Relaxed structures: amorphous La74Hf15Y11 oxynitride with 9% N

A learned potential made each cell by melting and quenching, and DFT then relaxed it at 0 K.

A cell of the glass, with its volume free (Hf6La29N5O54Y4), relaxed in r2SCAN+rVV10:
98
Lattice="11.7541 0 0 0 11.7541 0 0 0 11.7541" pbc="T T T"
La 0.481 0.159 0.138
O 10.86 2.17 0.322
O 5.064 3.169 0.593
O 1.209 7.603 0.622
O 8.113 3.556 0.677
O 10.805 9.823 0.67
N 4.443 8.189 0.824
O 8.701 0.279 1.02
O 2.353 1.652 0.976
O 1.439 4.567 0.98
O 10.338 6.571 0.956
O 2.279 10.545 1.037
La 3.604 6.146 1.068
O 6.286 5.742 1.27
N 7.815 9.498 1.319
O 5.774 0.611 1.473
La 9.374 2.182 2.3
Hf 7.11 11.122 2.301
O 10.643 4.034 2.513
La 8.492 6.077 2.516
La 3.627 0.186 2.604
La 0.957 2.68 2.567
La 0.324 5.966 2.588
La 1.69 9.005 2.565
O 11.357 0.424 2.664
Y 10.114 10.434 2.693
La 5.831 3.24 2.832
O 2.649 6.933 3.129
La 5.242 8.228 3.351
O 5.653 10.482 3.578
O 7.818 4.159 3.783
O 11.489 9.311 3.876
N 8.379 11.618 3.913
O 2.178 1.391 4.036
O 4.952 1.605 4.113
O 1.398 4.429 4.055
O 10.248 6.261 4.134
N 7.282 7.418 4.136
O 4.546 4.533 4.242
O 2.752 10.27 4.25
O 10.419 1.98 5.107
Y 2.762 5.859 5.139
La 0.794 11.653 5.218
La 9.739 4.261 5.304
O 4.484 7.357 5.38
La 3.237 2.803 5.605
La 6.345 5.681 5.559
La 5.827 0.088 5.687
Hf 9.134 0.598 5.656
La 11.217 7.709 5.685
La 8.046 8.77 6.127
N 1.537 7.327 6.328
O 10.388 11.031 6.406
O 7.614 1.54 6.483
La 3.164 8.961 6.526
O 1.53 1.564 6.877
O 2.081 4.502 6.936
O 8.063 4.558 6.897
O 4.703 1.638 6.973
O 10.897 5.395 7.035
O 1.437 10.453 7.108
O 7.308 10.578 7.283
O 5.108 4.849 7.425
O 7.026 7.204 7.353
O 9.89 8.209 7.478
O 4.663 10.58 7.471
La 0.27 3.331 7.786
La 6.387 3.043 7.887
La 3.021 0.384 8.409
La 9.073 6.13 8.524
La 1.353 6.41 8.534
La 11.334 10.194 8.556
Y 5.265 6.502 8.846
O 3.334 7.656 8.803
Hf 6.108 10.321 8.935
O 10.042 3.45 9.4
O 5.984 8.533 9.652
O 4.015 1.953 9.795
O 1.142 4.107 9.755
O 0.667 8.584 9.857
O 1.456 11.29 9.925
O 11.008 6.344 10.018
O 7.179 5.778 10.126
O 4.58 11.019 10.126
O 6.794 2.671 10.181
O 7.325 11.32 10.307
O 10.223 11.528 10.254
La 9.017 1.808 10.536
O 9.288 8.616 10.535
O 4.568 5.294 10.695
La 2.919 9.263 10.81
Y 5.505 1.058 11.11
La 2.932 3.381 11.099
Hf 11.145 7.903 11.343
Hf 6.485 4.372 11.432
La 11.09 4.439 11.371
Hf 8.924 10.362 11.416
La 6.649 7.849 11.733

A cell of the glass, with its volume free (Hf6La29N6O54Y5), relaxed in r2SCAN+rVV10:
100
Lattice="11.8984 0 0 0 11.8984 0 0 0 11.8984" pbc="T T T"
O 5.913 8.49 0.085
La 7.321 10.389 0.097
O 9.818 2.48 0.177
Hf 11.71 3.224 0.178
O 1.973 0.263 0.594
La 5.859 4.798 0.632
O 9.241 11.605 0.797
O 1.689 7.159 0.968
La 9.372 6.739 1.279
La 4.078 11.552 1.407
La 7.928 1.862 1.594
O 4.343 6.285 1.694
O 0.368 2.546 2.018
La 2.302 5.024 2.041
O 8.182 8.858 1.993
O 6.44 0.04 2.068
N 0.368 10.522 2.114
O 7.288 6.053 2.198
O 3.742 9.394 2.211
Y 10.078 10.114 2.234
Hf 1.066 0.559 2.435
O 6.119 3.274 2.493
La 5.897 7.943 2.608
La 1.542 8.529 2.999
O 10.164 5.096 3.121
O 10.828 8.05 3.162
N 2.826 0.613 3.508
O 1.106 6.082 3.651
O 8.577 2.02 3.862
O 3.305 4.234 3.896
La 10.705 2.991 4.096
O 11.846 0.907 4.205
La 7.693 4.994 4.199
O 9.329 10.649 4.164
Y 4.866 2.826 4.302
Hf 11.071 6.491 4.316
La 7.265 11.843 4.404
O 6.442 7.039 4.745
O 5.974 9.849 4.879
La 3.667 10.77 4.935
La 8.318 8.603 4.99
O 1.083 10.037 5.04
O 2.933 8.084 5.062
N 9.255 6.617 5.218
O 5.332 0.878 5.493
Y 1.665 1.664 5.494
O 0.561 3.605 5.626
O 6.434 3.665 5.554
La 2.288 5.225 5.724
La 10.897 11.292 5.837
O 0.313 7.014 6.066
O 9.596 3.871 6.244
O 3.449 2.861 6.274
La 4.928 7.895 6.382
Hf 1.366 8.722 6.452
O 8.478 0.089 6.561
O 2.827 0.152 6.702
La 7.918 2.424 6.936
O 4.004 6.014 7.073
N 0.06 1.128 7.16
Hf 4.38 1.372 7.283
O 8.852 8.693 7.278
La 9.204 6.112 7.405
O 3.017 9.283 7.446
O 0.05 9.828 7.572
La 11.527 3.272 7.902
O 5.816 2.583 8.221
La 7.471 10.532 8.205
O 5.442 11.738 8.213
O 5.789 8.774 8.532
O 1.97 4.258 8.725
La 4.921 4.773 8.688
O 7.246 5.655 8.675
La 1.213 11.876 8.683
O 9.368 2.696 8.859
O 3.224 1.394 9.14
O 10.726 6.528 9.103
La 10.433 8.889 9.333
La 4.121 10.173 9.303
O 7.734 0.1 10.057
Y 6.791 7.406 10.118
O 8.25 9.146 10.138
Hf 2.32 3.027 10.174
O 11.429 10.98 10.16
La 5.727 1.502 10.3
N 0.339 2.226 10.277
La 9.905 0.822 10.485
La 8.878 4.309 10.514
O 4.898 6.277 10.497
O 2.406 9.437 10.708
O 4.272 3.396 10.816
La 0.459 6.352 10.875
O 5.099 11.329 11.229
O 7.136 3.02 11.531
O 7.836 6.058 11.51
O 11.182 8.391 11.552
O 1.641 4.24 11.737
N 10.799 5.07 11.829
Y 0.732 10.209 11.82
La 3.702 7.782 11.869

A cell of the glass, with its volume free (Hf6La29N5O54Y4), relaxed in r2SCAN+rVV10:
98
Lattice="11.6388 0 0 0 11.6388 0 0 0 11.6388" pbc="T T T"
O 3.961 8.065 0.185
O 0.405 0.818 0.346
O 8.939 9.523 0.52
La 7.586 3.698 0.749
La 11.004 10.329 0.81
N 9.116 1.663 1.05
O 6.041 6.238 1.119
La 3.977 4.813 1.32
O 5.619 2.879 1.416
La 8.888 7.307 1.516
Hf 5.59 8.26 1.503
O 5.402 10.291 1.537
La 7.552 11.396 1.499
La 2.302 1.408 1.728
La 2.225 8.658 1.815
La 0.355 5.046 2.047
O 2.288 6.338 1.975
N 11.114 7.711 2.195
O 2.199 3.699 2.629
O 2.277 10.821 2.734
O 7.288 8.473 2.821
O 8.222 5.405 2.858
O 10.155 10.983 2.888
O 4.4 8.206 3.14
Y 10.029 1.659 3.252
O 4.85 5.187 3.493
O 0.617 1.459 3.621
O 10.69 3.821 3.656
La 4.551 10.936 3.768
O 6.959 0.016 3.922
O 3.707 1.497 3.99
La 5.483 3.035 4.205
La 6.378 6.74 4.244
N 8.147 2.662 4.253
Hf 8.957 4.493 4.425
La 3.043 6.509 4.43
Y 11.408 7.521 4.35
La 0.545 10.959 4.448
La 8.608 9.928 4.525
O 1.7 8.601 4.638
O 0.938 5.622 4.655
La 1.789 3.181 4.832
O 9.879 0.598 5.315
O 10.641 9.266 5.392
O 9.914 6.137 5.491
Hf 7.753 1.147 5.7
O 3.579 4.405 5.813
O 7.686 8.03 5.812
O 7.426 5.13 5.875
O 4.769 7.401 5.974
O 4.511 10.637 6.063
N 6.075 2.151 6.292
O 7.751 10.844 6.553
O 0.839 11.484 6.775
O 0.67 3.557 7.015
Hf 8.494 6.579 7.02
La 2.773 9.223 6.981
La 0.121 5.739 7.068
La 10.989 1.727 7.201
La 6.106 9.169 7.197
O 2.185 6.819 7.265
Y 4.454 1 7.461
O 8.645 1.841 7.509
La 4.174 5.77 7.53
La 10.789 9.868 7.648
O 9.785 7.777 8.04
La 7.194 3.519 8.102
O 9.41 4.958 8.085
O 6.99 6.846 8.394
O 1.135 9.258 8.6
O 3.659 10.865 8.663
O 4.221 8.095 8.837
O 5.94 1.576 8.932
O 3.131 2.042 8.906
O 6.87 10.053 9.187
La 7.95 0.439 9.414
O 11.599 1.729 9.451
O 0.248 5.75 9.453
O 9.829 10.608 9.627
La 1.764 3.677 9.798
La 1.738 11.593 9.825
O 3.352 5.526 9.884
La 2.049 7.563 9.975
La 8.503 8.586 10
Hf 10.088 4.953 10.056
O 9.029 3.145 10.185
O 6.145 4.089 10.371
La 5.613 6.463 10.386
La 4.909 10.194 10.624
Y 4.842 2.067 10.811
O 8.933 6.203 11.03
O 6.483 0.455 11.26
Hf 10.586 2.132 11.287
O 6.606 8.406 11.328
O 3.448 0.329 11.371
O 1.324 9.429 11.409
O 3.005 3.124 11.635
N 11.297 3.983 11.556

A cell of the glass, with its volume free (Hf6La29N5O54Y4), relaxed in r2SCAN+rVV10:
98
Lattice="11.7387 0 0 0 11.7387 0 0 0 11.7387" pbc="T T T"
O 2.468 9.056 0.054
O 5.607 2.495 0.181
La 8.925 6.778 0.298
O 5.414 10.85 0.273
O 11.274 3.023 0.555
N 1.082 6.217 0.637
O 4.086 6.823 0.594
La 3.297 4.75 0.739
O 7.296 4.886 0.816
Y 9.155 3.477 0.999
O 9.808 8.96 1.039
O 8.247 1.427 1.332
O 2.808 1.74 1.351
La 7.409 9.686 1.486
Hf 5.879 6.868 1.656
La 0.375 1.226 1.804
La 3.843 11.438 1.844
O 9.844 5.402 1.976
La 6.102 3.064 2.37
La 2.736 8.061 2.383
O 7.743 7.314 2.464
N 5.175 8.64 2.456
O 5.133 5.206 2.565
O 1.793 10.192 2.782
La 0.187 5.444 2.966
La 11.1 9.533 2.973
O 10.654 0.032 3.083
O 5.848 0.711 3.114
O 2.491 4.986 3.083
O 8.232 3.355 3.327
O 0.042 3.049 3.51
La 8.557 0.777 3.649
O 0.74 7.605 3.702
O 7.983 10.234 3.679
La 2.396 2.745 3.905
La 8.453 5.579 3.903
O 3.14 0.526 3.995
La 6.083 8.831 4.741
La 4.019 5.7 4.827
Hf 4.944 0.866 4.887
N 4.608 3.026 4.868
O 10.64 5.628 5.003
O 6.439 6.392 4.969
O 3.712 8.152 5.046
La 2.193 10.455 5.248
O 11.378 9.644 5.259
O 4.902 10.678 5.611
La 10.858 3.268 5.751
O 9.512 1.254 5.9
O 1.531 3.105 5.957
La 0.209 7.495 6.075
O 6.235 1.416 6.385
O 3.64 1.038 6.726
O 2.141 6.364 6.676
O 0.911 0.048 6.784
La 10.243 10.898 6.816
Hf 4.815 2.94 6.982
O 8.958 4.285 7.027
O 4.55 5.044 7.008
O 1.698 9.105 7.14
La 6.803 5.778 7.172
Y 3.655 8.125 7.415
O 5.977 8.076 7.357
Hf 1.728 1.758 7.46
O 9.691 8.125 7.649
La 8.063 1.949 7.728
O 7.637 10.957 7.76
Y 5.345 11.352 7.763
O 11.663 2.743 8.007
O 6.446 3.595 8.031
O 3.245 2.942 8.296
La 2.557 5.106 8.622
La 9.976 5.74 8.605
La 7.787 8.863 8.738
N 3.957 9.976 8.847
La 1.609 10.431 9.029
O 10.628 11.387 9.036
O 5.568 1.232 9.26
O 7.8 6.361 9.262
O 1.706 0.988 9.403
O 2.992 7.315 9.536
O 0.5 5.991 9.603
La 11.102 1.758 10.022
O 8.521 2.269 10.081
O 0.064 8.805 10.18
La 6.651 4.243 10.383
O 4.389 4.469 10.369
La 3.647 2.044 10.473
O 1.74 3.701 10.7
N 9.872 4.912 10.787
Hf 1.441 7.563 10.818
O 8.155 10.242 10.809
La 4.613 8.829 10.863
Y 10.342 10.204 10.969
La 7.065 0.678 11.083
Hf 0.134 4.772 11.258
O 11.454 0.104 11.721
O 6.694 7.774 11.712

A cell of the glass, with its volume free (Hf6La30N6O54Y4), relaxed in r2SCAN+rVV10:
100
Lattice="11.9311 0 0 0 11.9311 0 0 0 11.9311" pbc="T T T"
O 1.088 7.044 0.027
O 4.98 2.594 0.289
O 0.713 11.007 0.27
La 2.857 4.02 0.54
La 8.54 7.77 0.827
Y 1.645 8.969 0.922
O 4.626 5.5 0.951
La 10.32 11.092 1.029
N 8.059 2.772 1.124
La 11.643 5.491 1.125
O 1.879 1.965 1.387
O 6.587 8.898 1.415
O 6.042 11.72 1.458
O 10.822 1.488 1.661
O 3.592 9.165 1.764
La 4.016 0.961 1.922
La 6.316 4.022 1.999
O 1.633 4.88 2.286
O 9.136 9.592 2.304
O 7.291 6.218 2.378
O 10.217 6.839 2.401
La 5.078 7.383 2.44
Hf 9.193 2.314 2.766
O 1.005 9.125 2.903
La 7.041 10.387 3.244
La 0.627 1.32 3.412
O 4.645 2.924 3.429
N 8.27 0.772 3.726
O 7.913 3.683 3.74
O 2.794 0.232 3.838
La 10.905 8.949 3.791
O 10.702 3.168 4.043
O 11.241 11.406 4.014
La 8.874 5.749 4.063
O 5.284 9.096 4.228
La 2.912 9.752 4.151
La 2.872 4.58 4.286
O 3.899 6.596 4.255
La 6.539 2.027 4.84
O 8.961 9.723 5.227
O 1.633 2.435 5.281
O 10.411 7.245 5.402
La 9.611 0.047 5.579
N 5.191 0.387 5.82
Hf 3.286 1.102 5.788
O 7.649 6.835 5.779
O 1.576 8.827 5.827
O 1.201 5.136 5.959
Y 11.564 3.528 6.138
La 5.062 7.066 6.287
O 4.355 4.74 6.358
Hf 8.876 8.222 6.491
O 2.184 11.624 6.531
O 7.59 2.726 6.771
La 0.489 7.098 6.792
O 10.81 1.573 6.878
O 3.442 2.268 7.572
La 5.84 3.668 7.848
Y 2.602 4.495 7.789
O 2.883 7.087 7.806
O 7.643 9.025 7.841
O 4.962 9.069 7.842
La 2.692 9.694 7.807
O 10.296 4.408 7.904
La 6.034 11.366 7.889
O 8.54 11.779 7.906
La 0.81 0.982 8.053
O 0.826 3.319 8.128
O 10.225 7.972 8.088
N 6.199 6.253 8.473
La 8.958 2.091 8.612
La 8.687 5.858 8.908
O 0.869 5.923 9.021
O 0.791 10.646 9.04
O 3.585 11.451 9.124
Hf 6.265 8.158 9.207
O 6.151 1.42 9.318
O 7.548 3.914 9.599
Hf 11.588 4.317 9.61
La 8.919 10.134 9.629
N 3.845 4.489 9.885
La 3.959 1.746 9.999
O 10.88 2.378 9.971
La 2.919 6.841 10.114
O 6.612 10.227 10.085
La 11.464 7.757 10.199
O 1.597 1.204 10.275
O 7.953 7.677 10.355
Hf 2.015 11.153 10.619
N 10.454 5.771 10.683
La 5.853 5.24 10.794
O 5.068 7.659 10.798
O 2.593 9.188 10.752
O 9.087 11.905 11.193
O 0.678 3.928 11.432
O 10.22 9.155 11.555
La 7.123 1.202 11.71
Y 0.137 1.838 11.768
La 5.07 9.944 11.845
O 3.607 11.836 11.776

A cell of the glass, with its volume free (Hf6La30N5O57Y5), relaxed in r2SCAN+rVV10:
103
Lattice="11.8965 0 0 0 11.8965 0 0 0 11.8965" pbc="T T T"
O 11.636 3.684 -0.001
O 0.84 6.416 0.238
O 7.761 7.466 0.196
La 3.376 11.081 0.216
O 5.585 5.407 0.426
Y 6.158 9.102 0.495
La 3.273 6.671 0.791
La 1.385 2.001 0.873
O 8.972 1.703 0.984
O 8.454 4.931 1.006
La 10.276 6.607 1.084
O 3.739 1.552 1.208
La 11.382 10.864 1.253
La 7.267 0.324 1.581
La 4.733 3.641 1.63
Hf 7.061 6.247 1.921
O 7.579 9.969 1.976
O 10.884 8.644 2.097
O 5.552 7.632 2.182
O 1.622 11.416 2.17
La 9.896 3.41 2.314
O 4.581 10.584 2.358
O 3.104 4.888 2.608
O 2.383 7.729 2.574
O 0.065 2.398 2.774
O 6.125 2.21 2.915
O 8.584 6.928 2.966
O 11.181 5.365 3.11
Y 2.731 9.689 3.232
O 6.076 5.065 3.291
N 10.332 11.519 3.361
La 4.328 0.805 3.5
La 0.361 7.419 3.846
La 6.054 9.335 3.871
La 9.313 9.465 3.911
La 1.346 3.947 4.018
O 8.414 3.406 4.173
O 2.44 1.848 4.288
La 4.033 6.375 4.378
La 0.455 0.188 4.527
O 7.279 11.251 4.573
La 8.917 1.082 4.74
Hf 6.283 3.568 4.747
O 4.012 8.694 4.72
O 1.175 9.69 4.761
O 1.77 6.1 5.099
La 8.884 5.79 5.206
O 10.47 7.696 5.32
O 7.333 7.944 5.266
O 4.388 4.272 5.406
O 4.01 11.443 5.411
O 5.551 1.868 5.591
O 10.906 1.43 5.801
O 9.982 10.269 6.25
O 1.38 3.535 6.372
N 7.055 4.595 6.368
La 3.164 1.923 6.554
La 2.84 9.828 6.619
La 6.108 11.743 6.676
N 10.031 4.521 7.031
O 8.23 1.258 7.063
O 1.704 0.184 7.19
O 3.815 6.881 7.185
Hf 10.579 8.538 7.165
Y 11.49 2.828 7.321
La 1.816 5.669 7.44
La 6.874 8.222 7.42
O 4.99 9.684 7.635
La 5.111 4.918 7.69
Y 8.113 3.336 7.826
O 0.028 7.174 7.944
Y 9.554 11.613 7.965
N 9.132 7.457 8.083
O 7.69 10.422 8.09
O 3.481 3.348 8.435
Hf 10.342 5.701 8.661
O 10.949 1.287 8.82
O 5.528 0.653 8.857
O 2.207 9.43 8.889
O 10.823 9.778 8.921
O 0.208 4.58 9.09
O 6.062 6.624 9.085
O 6.368 3.62 9.357
La 4.195 8.144 9.359
La 0.915 11.625 9.449
O 9.161 4.321 9.653
O 2.387 6.394 9.94
Hf 6.717 11.291 9.902
La 4.394 2.259 10.174
La 0.725 8.169 10.236
La 8.956 8.756 10.16
O 6.624 9.25 10.199
O 8.617 11.846 10.213
O 2.637 0.775 10.56
O 10.398 6.963 10.564
La 7.284 5.39 10.669
La 9.993 2.085 10.845
Hf 1.1 4.849 10.928
O 1.031 10.077 11.443
O 11.716 0.755 11.584
O 2.677 3.887 11.627
O 4.005 8.697 11.695
N 5.868 11.482 11.732
